Relaxed structures from a DFT study of these cases:
- an O vacancy with 2 N in place of 2 O beside it near the interface of amorphous HfO2 on amorphous InGaZn4O7
- an O vacancy near the interface of amorphous HfO2 on amorphous InGaZn4O7

They can include metastable forms and reference structures, such as a clean host or a free molecule. Learned potentials proposed many of the starting structures, and made any amorphous part.

A periodic cell (Ga11Hf40In11N2O154Zn44, charge +3, net moment 1 μB), relaxed in r2SCAN:
262
Lattice="11 0 0 0 11 0 0 0 26.5684" pbc="T T T"
O 4.365 8.587 0.071
O 2.926 6.399 0.587
O 10.897 7.109 0.59
In 1.47 2.535 0.88
O 6.722 8.962 0.913
O 9.667 9.492 0.916
Zn 7.304 7.108 1.13
Zn 0.096 10.782 1.097
O 6.14 5.552 1.317
O 1.853 9.95 1.253
O 1.207 4.485 1.447
Zn 2.822 8.32 1.373
Zn 5.868 1.774 1.457
In 7.929 10.488 1.625
O 5.141 10.956 1.555
Zn 4.351 5.913 1.93
O 10.818 1.556 2.025
Zn 3.274 0.004 2.107
Zn 10.101 7.873 2.217
O 7.728 1.402 2.376
O 2.59 1.799 2.471
Zn 5.492 9.085 2.509
O 5.313 3.251 2.553
O 8.85 4.07 2.644
Zn 6.878 4.325 2.679
Ga 9.249 2.312 2.791
O 8.358 7.196 2.803
O 4.177 7.742 2.785
Zn 1.399 5.1 3.227
O 3.38 5.36 3.585
O 6.999 9.87 3.592
Zn 0.934 1.755 3.721
O 0.035 6.403 3.664
In 3.683 3.153 3.753
O 10.228 9.073 3.911
O 3.918 10.469 3.954
In 8.995 5.619 4.116
Zn 5.715 0.155 4.336
O 1.663 3.441 4.429
O 9.901 1.774 4.516
Ga 3.607 7.007 4.492
O 2.135 8.236 4.521
Zn 8.152 8.592 4.479
O 7.055 4.757 4.616
Zn 10.083 10.838 4.703
Ga 0.355 7.84 4.772
O 4.975 1.952 5.006
O 1.202 0.181 5.054
Ga 2.676 9.92 5.124
Zn 6.337 3.227 5.43
O 5.012 7.254 5.636
O 8.215 7.077 5.685
Zn 0.954 4.546 5.924
O 9.972 4.817 5.855
Zn 9.489 2.932 6.111
Zn 6.478 6.012 6.064
O 8.848 10.238 6.084
O 2.257 5.923 6.323
O 5.936 10.711 6.343
Ga 1.113 1.211 6.62
O 0.027 7.8 6.57
Zn 4.617 1.177 6.74
O 7.701 2.24 6.728
Zn 5.344 8.848 6.662
O 3.258 9.323 6.809
Ga 7.619 0.322 6.902
O 0.383 2.842 6.933
O 5.331 4.359 6.868
O 2.796 0.957 7.324
In 9.432 6.41 7.307
Zn 3.648 5.098 7.381
Zn 10.131 9.408 7.356
Zn 1.897 7.458 7.556
O 0.077 0.117 7.706
O 7.64 5.297 7.964
O 6.348 8.131 8.264
Ga 2.619 10.28 8.344
In 6.563 3.428 8.359
O 5.151 1.839 8.52
O 7.617 0.021 8.716
Zn 0.645 3.742 8.715
O 10.685 5.432 8.721
O 3.522 6.685 8.787
O 9.387 8.234 8.776
O 1.455 8.904 8.84
O 2.617 3.935 8.851
Zn 3.296 2.164 9.229
Zn 4.614 8.18 9.271
Ga 0.217 0.757 9.431
In 6.693 6.238 9.529
O 4.198 10.062 9.463
Zn 5.761 0.36 9.591
O 2.04 0.614 9.755
O 10.725 2.44 9.836
In 7.678 9.127 9.778
O 5.39 4.628 10.117
Zn 8.357 1.077 10.344
O 7.403 2.773 10.258
In 10.916 8.818 10.331
In 3.338 5.324 10.363
Ga 10.222 5.796 10.431
O 10.006 10.789 10.406
O 6.026 7.8 10.757
O 8.354 5.972 10.876
O 6.89 10.86 11.14
O 4.09 1.729 11.187
O 0.375 6.992 11.181
In 3.269 10.679 11.306
Zn 5.657 3.037 11.405
Zn 8.351 4.035 11.38
O 8.847 8.712 11.541
O 10.292 4.365 11.668
Zn 10.745 2.418 11.785
O 1.484 9.686 11.776
O 2.371 4.344 11.911
O 3.602 6.763 12.064
Zn 9.183 10.454 12.337
Zn 2.756 2.521 12.36
Ga 5.131 7.74 12.363
Zn 1.976 7.938 12.409
O 4.563 9.484 12.524
Zn 8.246 7.181 12.565
N 9.184 1.437 12.693
Zn 6.259 10.624 12.948
O 1.099 1.631 12.982
Zn 0.058 5.411 13.097
O 7.686 3.641 13.166
N 6.204 3.439 13.296
Zn 2.834 5.373 13.43
O 6.392 7.034 13.542
Zn 1.091 10.634 13.696
O 1.269 6.763 13.773
O 10.284 9.822 13.855
O 4.938 0.6 14.014
O 9.481 6.468 13.977
Ga 9.087 2.601 14.226
O 7.379 9.648 14.234
O 3.1 2.908 14.306
Zn 6.139 5.164 14.31
O 2.243 9.154 14.332
Zn 10.73 7.981 14.382
O 10.658 3.932 14.472
Zn 4.029 9.963 14.518
Hf 4.959 2.424 14.821
Hf 1.132 2.43 15.03
O 3.084 5.722 15.234
O 4.533 8.267 15.397
Hf 8.99 10.372 15.402
O 1.64 0.584 15.517
O 10.101 1.52 15.471
Hf 6.692 8.035 15.535
O 8.382 3.5 15.731
Hf 9.379 5.291 15.686
O 7.443 5.894 15.664
Hf 2.448 7.616 15.689
O 5.181 4.324 15.951
O 0.47 7.447 16.176
O 8.632 8.474 16.16
O 7.755 0.733 16.31
O 5.045 1.639 16.587
O 1.763 3.473 16.628
O 10.567 9.953 16.575
O 6.108 9.567 16.888
Hf 3.356 4.781 17.004
O 5.91 7.037 17.189
O 2.703 9.235 17.203
Hf 8.915 2.169 17.319
Hf 1.374 10.735 17.337
Hf 6.512 5.141 17.533
O 9.516 6.173 17.481
O 3.19 6.721 17.559
Hf 10.226 8.158 17.64
Hf 6.101 0.453 17.682
O 10.262 3.711 17.793
Hf 4.616 8.438 17.869
O 2.143 1.279 18.248
O 10.428 1.147 18.287
O 7.74 3.645 18.267
O 4.853 4.515 18.46
Hf 0.907 2.776 18.64
O 7.819 0.93 18.834
O 0.248 9.656 18.845
O 4.744 10.312 18.773
O 8.703 8.926 18.911
O 2.406 4.22 18.998
O 7.433 6.08 19.127
Hf 9.196 4.997 19.274
O 0.523 7.181 19.32
O 5.371 1.782 19.367
O 5.517 7.898 19.743
Hf 9.486 10.781 19.703
Hf 4.218 3.392 20.07
O 0.042 4.471 20.233
Hf 7.637 7.82 20.248
Hf 1.655 5.753 20.254
Hf 4.416 0.139 20.53
O 0.768 2.031 20.538
Hf 1.125 8.872 20.495
Hf 7.221 2.164 20.616
O 2.471 10.415 20.56
O 8.643 3.72 20.71
O 2.708 7.564 20.787
O 9.132 6.55 20.871
O 9.091 1.301 20.983
O 5.874 3.704 21.101
O 3.414 1.798 21.205
O 10.966 10.488 21.164
O 6.292 0.497 21.343
O 3.337 4.877 21.276
O 8.451 9.675 21.319
Hf 10.268 2.877 21.64
Hf 4.651 7.594 21.629
Hf 1.651 0.781 21.923
O 4.697 9.638 21.916
O 6.734 8.101 22.127
O 10.989 8.127 22.13
O 1.172 5.897 22.297
O 5.592 6.031 22.528
Hf 9.899 6.272 22.737
Hf 6.607 10.106 22.739
O 7.399 2.494 22.753
O 1.393 3.124 22.858
Hf 9.915 9.993 22.901
O 10.818 1.149 23.001
Hf 6.349 4.238 23.068
O 10.101 4.24 23.111
Hf 2.683 4.526 23.149
O 1.698 9.751 23.087
O 8.034 5.579 23.399
O 3.59 7.493 23.395
Hf 1.568 7.71 23.48
O 4.452 3.535 23.646
O 8.93 8.111 23.692
O 8.258 10.89 23.675
O 2.34 1.019 23.881
Hf 7.016 7.181 24.124
O 5.67 0.617 24.228
O 6.069 8.967 24.504
Hf 0.46 2.358 24.615
O 10.953 6.771 24.577
Hf 7.613 1.559 24.695
O 2.367 5.746 24.733
O 10.736 9.727 24.805
Hf 4.034 1.894 24.892
Zn 9.109 4.13 24.884
O 7.188 3.662 25.025
O 9.468 2.107 25.058
Hf 1.846 10.391 25.118
O 5.573 6.059 25.169
O 2.064 8.365 25.346
Hf 3.886 7.124 25.434
O 2.356 2.997 25.56
O 10.945 4.115 25.676
Hf 9.833 8.143 25.715
O 3.65 0.064 25.837
O 8.122 7.11 25.904
O 0.793 0.906 26.102
Hf 5.527 10.193 26.103
Zn 5.921 4.404 26.324
O 7.22 0.422 26.362
O 5.133 2.598 26.373
Hf 1.04 5.662 26.371

A periodic cell (Ga11Hf40In11N2O154Zn44, charge +2, net moment 2 μB), relaxed in r2SCAN:
262
Lattice="11 0 0 0 11 0 0 0 26.5684" pbc="T T T"
O 4.42 8.662 0.062
O 2.99 6.484 0.602
O 10.967 7.164 0.586
In 1.47 2.589 0.864
O 6.789 8.992 0.872
O 9.701 9.526 0.913
Zn 0.098 10.854 1.026
Zn 7.33 7.128 1.113
O 1.888 10.035 1.152
O 6.165 5.573 1.325
Zn 2.86 8.405 1.329
O 5.204 0.008 1.511
Zn 5.88 1.842 1.466
O 1.326 4.545 1.484
In 7.963 10.538 1.604
Zn 4.377 5.946 1.933
Zn 3.321 0.088 2.025
O 10.824 1.611 2.015
Zn 10.124 7.92 2.209
O 7.744 1.462 2.334
Zn 5.535 9.151 2.437
O 2.595 1.85 2.466
O 5.312 3.294 2.59
O 8.85 4.126 2.672
Zn 6.877 4.368 2.707
Ga 9.256 2.367 2.783
O 8.378 7.25 2.803
O 4.226 7.812 2.753
Zn 1.422 5.164 3.27
O 3.403 5.438 3.622
O 7.013 9.932 3.571
Zn 0.944 1.806 3.702
O 0.037 6.442 3.682
In 3.673 3.204 3.769
O 10.257 9.118 3.915
O 3.913 10.519 3.883
In 8.977 5.682 4.136
Zn 5.698 0.186 4.334
Ga 3.681 7.12 4.44
O 9.895 1.821 4.511
O 1.658 3.488 4.452
O 2.157 8.272 4.535
Zn 8.149 8.65 4.478
O 7.029 4.813 4.647
Zn 10.086 10.886 4.683
Ga 0.371 7.877 4.786
O 1.213 0.247 5.04
O 4.95 1.993 5.023
Ga 2.685 9.989 5.077
Zn 6.292 3.289 5.464
O 8.188 7.138 5.693
O 5.006 7.326 5.669
O 9.927 4.86 5.871
Zn 0.905 4.567 5.956
O 8.825 10.297 6.05
Zn 9.449 2.975 6.105
Zn 6.45 6.064 6.105
O 5.928 10.772 6.334
O 2.162 5.899 6.491
Ga 1.098 1.268 6.609
O 10.984 7.829 6.569
O 7.671 2.312 6.743
Zn 5.306 8.917 6.726
Zn 4.595 1.218 6.76
O 3.3 9.496 6.762
Ga 7.607 0.393 6.874
O 5.27 4.4 6.901
O 0.334 2.877 6.956
In 9.383 6.453 7.328
Zn 10.097 9.449 7.319
O 2.767 1.079 7.363
Zn 3.614 5.145 7.492
O 0.046 0.157 7.666
Zn 1.764 7.383 7.687
O 7.566 5.382 7.986
O 6.296 8.202 8.32
Ga 2.586 10.325 8.306
In 6.509 3.508 8.418
O 5.134 1.89 8.551
O 7.615 0.095 8.683
Zn 0.574 3.767 8.742
O 10.654 5.479 8.728
O 9.357 8.293 8.753
O 1.418 8.948 8.794
O 3.456 6.734 8.905
O 2.531 3.975 9.005
Zn 3.246 2.193 9.243
Ga 0.149 0.796 9.393
Zn 4.586 8.213 9.397
O 4.155 10.115 9.428
Zn 5.733 0.37 9.565
In 6.665 6.297 9.612
O 1.955 0.623 9.736
O 10.576 2.455 9.819
In 7.658 9.184 9.772
O 5.32 4.684 10.068
Zn 8.325 1.178 10.272
In 10.885 8.844 10.305
O 7.347 2.88 10.406
O 9.967 10.84 10.404
In 3.271 5.363 10.486
Ga 10.247 5.79 10.472
O 5.998 7.847 10.845
O 8.389 5.984 10.863
O 0.486 6.994 11.08
O 6.925 10.895 11.073
O 3.948 1.776 11.183
In 3.192 10.708 11.266
Zn 5.543 3.134 11.412
O 8.9 8.761 11.498
Zn 8.344 4.114 11.587
O 10.382 4.389 11.7
O 1.435 9.63 11.737
Zn 10.606 2.413 11.789
O 2.304 4.454 12.174
O 3.657 6.738 12.171
Zn 1.971 7.832 12.273
Zn 9.198 10.502 12.321
Zn 2.623 2.544 12.373
O 4.587 9.598 12.367
Zn 8.279 7.242 12.505
Ga 5.125 7.811 12.568
N 9.052 1.455 12.745
Zn 6.343 10.613 12.867
O 0.964 1.614 12.964
Zn 0.519 5.242 13.061
N 5.187 3.774 13.223
O 6.557 6.954 13.433
O 7.999 4.076 13.474
Zn 3.565 5.112 13.575
Zn 1.026 10.629 13.589
O 1.291 6.877 13.829
O 5.128 0.694 13.909
O 9.53 6.574 13.864
O 10.219 9.855 13.903
Zn 6.397 5.039 14.058
O 2.361 9.333 14.226
O 7.272 9.558 14.239
Ga 8.932 2.613 14.296
O 2.897 2.743 14.368
Zn 10.729 8.005 14.363
Zn 4.151 10.074 14.355
O 10.677 3.92 14.497
O 4.62 8.118 14.668
Hf 4.715 2.332 14.957
Hf 0.981 2.349 15.086
Hf 9.255 5.269 15.351
O 3.096 5.69 15.382
Hf 2.574 7.679 15.357
Hf 8.85 10.282 15.421
O 1.416 0.462 15.482
O 9.948 1.526 15.5
Hf 6.575 7.878 15.506
O 7.299 5.851 15.667
O 8.312 3.498 15.944
O 5.121 4.011 16.096
O 8.545 8.345 16.121
O 0.699 8.004 16.176
O 7.598 0.641 16.313
O 4.697 1.188 16.565
O 1.758 3.279 16.724
O 10.291 10.001 16.775
O 5.897 9.277 16.896
O 5.472 6.756 17.033
O 2.976 8.966 17.01
O 9.803 6.006 17.074
Hf 1.361 10.291 17.111
Hf 3.309 4.708 17.166
Hf 8.801 2.045 17.392
Hf 6.556 4.872 17.47
Hf 10.18 7.997 17.558
Hf 5.952 0.216 17.659
O 10.236 3.538 18.135
Hf 4.525 8.115 18.131
O 1.983 0.789 18.185
O 2.949 6.399 18.203
O 7.381 3.18 18.343
O 10.317 1.04 18.368
O 4.869 4.466 18.532
Hf 0.932 2.405 18.588
O 7.713 0.63 18.819
O 7.714 6.022 18.777
O 0.459 9.311 18.805
O 8.779 8.782 18.9
O 4.804 10.05 18.953
O 2.343 3.95 19.121
O 0.164 6.699 19.145
Hf 9.565 5.169 19.223
O 5.271 1.663 19.312
Hf 9.429 10.668 19.651
O 5.614 7.561 19.798
Hf 4.239 3.362 20.121
Hf 1.796 5.775 20.077
Hf 7.684 7.749 20.257
Hf 7.249 2.16 20.387
O 8.667 3.772 20.5
Hf 4.463 0.127 20.585
O 0.697 2.129 20.575
O 2.745 7.635 20.617
Hf 1.211 8.999 20.607
O 2.491 10.503 20.672
O 10.974 4.737 20.766
O 9.025 1.247 20.852
O 9.016 6.503 20.952
O 5.928 3.594 21.125
O 10.92 10.515 21.118
O 3.423 1.821 21.22
O 3.514 5.032 21.199
O 8.4 9.62 21.273
O 6.29 0.592 21.413
Hf 10.063 2.835 21.624
Hf 4.726 7.49 21.675
O 4.786 9.556 21.872
Hf 1.656 0.913 21.951
O 6.764 8.051 22.127
O 10.983 8.056 22.083
O 1.405 5.992 22.318
Hf 10.204 5.981 22.508
O 5.737 5.985 22.623
O 7.806 2.61 22.679
Hf 6.692 10.089 22.697
O 1.704 3.188 22.921
Hf 9.976 9.966 22.933
O 10.856 1.232 23.004
Hf 6.545 4.183 23.024
O 1.595 9.758 23.026
Hf 2.893 4.663 23.129
O 10.306 4.032 23.256
O 8.272 5.565 23.438
O 3.594 7.436 23.36
Hf 1.552 7.736 23.517
O 4.613 3.566 23.642
O 8.34 10.977 23.565
O 8.871 8.359 23.806
O 2.425 0.995 23.862
Hf 7.144 7.165 24.105
O 5.749 0.674 24.23
O 10.947 6.774 24.505
O 6.112 8.969 24.468
Hf 0.511 2.524 24.561
Hf 7.749 1.575 24.669
O 2.436 5.758 24.791
O 10.8 9.761 24.83
Hf 4.09 1.954 24.881
O 7.208 3.655 24.997
Zn 9.142 4.223 24.955
O 9.537 2.168 25.145
Hf 1.884 10.466 25.141
O 5.643 6.153 25.229
O 2.138 8.426 25.33
Hf 3.951 7.186 25.434
O 2.404 3.009 25.58
Hf 9.856 8.161 25.694
O 3.717 0.116 25.824
O 10.982 4.173 25.784
O 8.207 7.04 25.918
Hf 5.603 10.242 26.038
O 0.818 0.978 26.067
O 7.326 0.419 26.308
Zn 5.939 4.451 26.287
O 5.145 2.657 26.399
Hf 1.112 5.709 26.411

A periodic cell (Ga11Hf40In11N2O154Zn44, charge +2, net moment 2 μB), relaxed in r2SCAN:
262
Lattice="11 0 0 0 11 0 0 0 26.5684" pbc="T T T"
O 4.423 8.609 0.022
O 2.994 6.437 0.573
O 10.967 7.122 0.57
In 1.441 2.575 0.842
O 6.785 8.962 0.879
O 9.706 9.493 0.907
Zn 0.085 10.838 1.016
Zn 7.338 7.102 1.094
O 1.883 10.017 1.115
O 6.16 5.557 1.311
Zn 2.843 8.379 1.254
Zn 5.87 1.795 1.442
O 1.309 4.534 1.457
O 5.165 10.97 1.505
In 7.968 10.511 1.597
Zn 4.378 5.957 1.925
O 10.809 1.589 2.011
Zn 3.291 0.063 2.052
Zn 10.139 7.91 2.202
O 7.736 1.443 2.319
Zn 5.529 9.147 2.428
O 2.559 1.834 2.462
O 5.289 3.267 2.544
O 8.844 4.116 2.656
Zn 6.866 4.328 2.673
O 4.183 7.841 2.719
Ga 9.245 2.354 2.77
O 8.384 7.247 2.791
Zn 1.418 5.204 3.216
O 3.393 5.475 3.62
O 6.995 9.936 3.572
Zn 0.921 1.815 3.721
In 3.653 3.206 3.731
O 0.044 6.485 3.698
O 10.215 9.143 3.931
O 3.866 10.573 3.938
In 8.97 5.682 4.111
Zn 5.675 0.184 4.349
O 1.643 3.526 4.4
Ga 3.627 7.187 4.406
O 9.884 1.849 4.506
Zn 8.15 8.66 4.453
O 7.012 4.828 4.592
O 2.123 8.341 4.568
Zn 10.065 10.911 4.722
Ga 0.345 7.924 4.825
O 4.928 2.049 5.041
O 1.169 0.284 5.137
Ga 2.657 10.038 5.158
Zn 6.27 3.34 5.482
O 4.947 7.418 5.634
O 8.128 7.16 5.688
Zn 0.91 4.627 5.872
O 9.915 4.923 5.871
Zn 6.388 6.151 5.951
Zn 9.454 3.02 6.093
O 8.842 10.359 6.122
O 5.918 10.796 6.34
O 2.097 5.962 6.538
O 10.924 7.925 6.604
Zn 4.554 1.216 6.75
Ga 1.056 1.312 6.705
O 7.682 2.353 6.746
Zn 5.246 8.95 6.789
O 3.286 9.594 6.845
Ga 7.585 0.43 6.909
O 0.333 2.962 6.917
O 5.378 4.597 6.903
In 9.363 6.535 7.311
O 2.74 1.126 7.438
Zn 3.65 5.271 7.423
Zn 10.098 9.553 7.443
O 10.973 0.31 7.843
Zn 1.547 7.296 7.918
O 7.771 5.364 8.154
In 6.597 3.57 8.392
O 6.228 8.2 8.368
Ga 2.534 10.36 8.417
O 5.193 1.97 8.473
Zn 0.716 4.031 8.577
O 7.546 0.103 8.718
O 10.893 5.825 8.71
O 2.671 4.032 8.844
O 9.318 8.413 8.865
O 1.313 9.028 8.898
O 3.394 6.777 8.98
Zn 3.268 2.234 9.191
Ga 0.169 1.045 9.544
Zn 4.517 8.246 9.497
O 4.105 10.155 9.519
Zn 5.626 0.457 9.574
In 6.715 6.347 9.639
O 1.962 0.689 9.842
O 10.879 2.795 9.813
In 7.533 9.226 9.844
O 5.474 4.643 10.044
Zn 8.184 1.15 10.287
O 7.544 2.941 10.425
In 3.418 5.258 10.437
Ga 10.278 6.115 10.419
In 10.8 9.146 10.453
O 9.914 0.201 10.606
O 8.434 6.154 10.915
O 5.962 7.869 10.897
O 4.091 1.859 11.053
O 6.692 10.906 11.124
O 0.414 7.311 11.231
Zn 5.743 3.093 11.366
In 3.249 10.821 11.41
O 8.831 8.973 11.544
Zn 0.523 3.169 11.575
Zn 8.545 4.198 11.572
O 10.448 4.739 11.669
O 2.232 4.254 11.897
O 1.331 9.955 11.96
O 4.019 6.149 12.247
Zn 2.018 8.089 12.249
O 3.812 8.967 12.271
Zn 2.895 2.472 12.43
Zn 9.067 10.719 12.421
Zn 8.33 7.415 12.579
Ga 5.077 7.602 12.583
O 0.967 1.895 12.963
Zn 6.348 10.952 13.104
Zn 0.176 5.712 13.174
N 5.74 3.336 13.286
N 7.992 1.083 13.405
O 6.601 6.915 13.436
O 4.454 0.459 13.517
O 8.403 4.175 13.527
Zn 2.945 5.204 13.546
O 1.59 6.952 13.741
Zn 0.899 10.867 13.678
Zn 6.548 4.983 13.858
O 10.12 9.951 13.884
O 9.635 6.804 13.963
O 2.99 2.975 14.315
O 7.082 9.475 14.296
Zn 3.81 9.808 14.275
Ga 8.566 2.562 14.443
Zn 10.989 8.232 14.466
O 10.94 4.412 14.708
O 4.483 8.016 14.704
Hf 4.73 2.261 14.86
O 1.969 9.345 14.876
Hf 0.928 2.619 14.989
O 1.376 0.716 15.426
Hf 9.308 5.398 15.449
O 3.046 5.53 15.428
Hf 8.741 10.034 15.409
O 9.999 1.922 15.478
Hf 6.473 7.768 15.511
O 7.261 5.807 15.615
Hf 2.532 7.453 15.687
O 8.169 3.568 16.078
O 5.081 3.792 16.134
O 0.6 7.366 16.206
O 8.468 8.182 16.155
O 7.786 0.537 16.35
O 4.973 0.915 16.274
O 10.469 9.694 16.459
O 1.8 3.242 16.727
Hf 1.428 10.334 16.916
O 5.393 6.642 17.005
O 5.951 9.151 16.971
Hf 3.349 4.562 17.17
O 2.905 8.862 17.221
O 9.678 5.908 17.345
Hf 8.897 2.051 17.421
Hf 6.567 4.81 17.402
Hf 10.256 7.924 17.634
Hf 6.048 0.122 17.668
O 2.155 0.751 18.06
O 2.93 6.318 18.083
O 10.425 0.895 18.162
Hf 4.549 8.051 18.184
O 10.277 3.411 18.254
Hf 1.039 2.299 18.505
O 7.657 3.354 18.544
O 4.926 4.376 18.538
O 0.377 9.496 18.691
O 7.793 0.682 18.813
O 7.534 6.005 18.82
O 8.78 8.804 18.849
O 4.85 10.003 18.919
O 2.405 3.861 19.101
O 5.318 1.598 19.247
Hf 9.215 4.888 19.293
O 0.47 7.075 19.313
Hf 9.546 10.64 19.613
O 5.643 7.559 19.815
Hf 1.85 5.72 20.027
Hf 4.278 3.27 20.109
Hf 7.703 7.745 20.219
Hf 1.181 8.807 20.404
O 0.866 1.974 20.486
Hf 7.31 2.085 20.505
Hf 4.482 0.031 20.555
O 10.989 4.718 20.609
O 2.864 7.564 20.554
O 2.531 10.334 20.601
O 9.189 1.288 20.78
O 9.068 6.467 20.82
O 8.66 3.746 20.856
O 5.953 3.557 21.099
O -0.001 10.394 21.087
O 3.484 1.694 21.236
O 3.53 4.955 21.171
O 8.477 9.602 21.249
O 6.347 0.463 21.336
Hf 10.342 2.794 21.561
Hf 4.741 7.466 21.678
Hf 1.724 0.704 21.922
O 4.803 9.518 21.899
O 0.009 8.017 22.065
O 6.814 8.016 22.101
O 1.415 5.952 22.261
Hf 10.213 5.936 22.432
O 5.738 5.954 22.617
O 7.558 2.395 22.723
Hf 6.719 10.039 22.712
O 1.675 3.166 22.841
O 10.906 1.18 22.917
Hf 9.994 9.901 22.891
Hf 6.556 4.136 23.01
Hf 2.897 4.612 23.086
O 1.65 9.737 23.078
O 10.339 3.997 23.2
O 3.594 7.411 23.349
O 8.294 5.528 23.365
Hf 1.558 7.701 23.491
O 4.617 3.519 23.617
O 8.369 10.911 23.573
O 8.897 8.294 23.77
O 2.388 0.984 23.869
Hf 7.168 7.108 24.079
O 5.758 0.567 24.211
Hf 0.558 2.444 24.515
O 10.957 6.716 24.48
O 6.133 8.895 24.462
Hf 7.745 1.527 24.654
O 2.449 5.707 24.751
O 10.801 9.719 24.812
Hf 4.099 1.904 24.856
Zn 9.196 4.159 24.908
O 9.568 2.107 25.048
O 7.269 3.644 24.985
O 5.658 6.096 25.209
Hf 1.888 10.411 25.158
O 2.115 8.355 25.337
Hf 3.966 7.125 25.402
O 2.437 2.962 25.563
Hf 9.873 8.115 25.666
O 3.727 0.069 25.794
O 0.024 4.1 25.751
O 8.212 7.01 25.9
Hf 5.607 10.188 26.017
O 0.819 0.945 26.06
O 7.313 0.377 26.311
O 5.203 2.603 26.343
Zn 5.971 4.413 26.271
Hf 1.117 5.681 26.362
